Relaxed surfaces of CsN6Zr2Sc3 (P-3m1)

Miller indices refer to the conventional cell with roughly a = 3.3 Å, c = 17.4 Å. A slab's termination, or an adsorbate's site, needn't be the most stable one. Unless it was free, the lattice is the bulk crystal's, which may come from another functional.

A (0001) slab (2 Cs, 12 N, 6 Sc and 4 Zr atoms), relaxed in r2SCAN with the first 14 atoms held:
24
Lattice="3.2688 0 0 0 5.6617 0 0 0 33.8409" pbc="T T F"
N 0 0 13.082
N 1.634 2.831 13.082
Sc 0 1.887 14.351
Sc 1.634 4.718 14.351
N 1.634 0.944 15.637
N 0 3.774 15.637
Sc 0 0 16.92
Sc 1.634 2.831 16.92
N 0 1.887 18.204
N 1.634 4.718 18.204
Sc 1.634 0.944 19.49
Sc 0 3.774 19.49
N 0 0 20.759
N 1.634 2.831 20.759
Cs 0 0.121 8.47
N 1.634 4.746 10.643
N 0 1.863 10.694
Zr 0 3.762 11.588
Zr 1.634 0.958 11.679
Zr 0 1.873 22.162
Zr 1.634 4.731 22.253
N 1.634 0.968 23.147
N 0 3.747 23.198
Cs 1.634 2.71 25.371

A (0001) slab (1 Cs, 6 N, 3 Sc and 2 Zr atoms), relaxed in r2SCAN with the first 5 atoms held:
12
Lattice="3.2688 0 0 -1.6344 2.8309 0 0 0 31.3697" pbc="T T F"
N 1.634 0.944 13.166
Sc 0 0 14.449
N 0 1.887 15.733
Sc 1.634 0.944 17.018
N 0 0 18.288
N 0 1.887 8.309
Zr 1.634 0.944 9.092
N 0 0 10.666
Sc 0 1.887 11.82
Zr 0 1.887 19.678
N 1.634 0.944 20.736
Cs 0 0 22.94
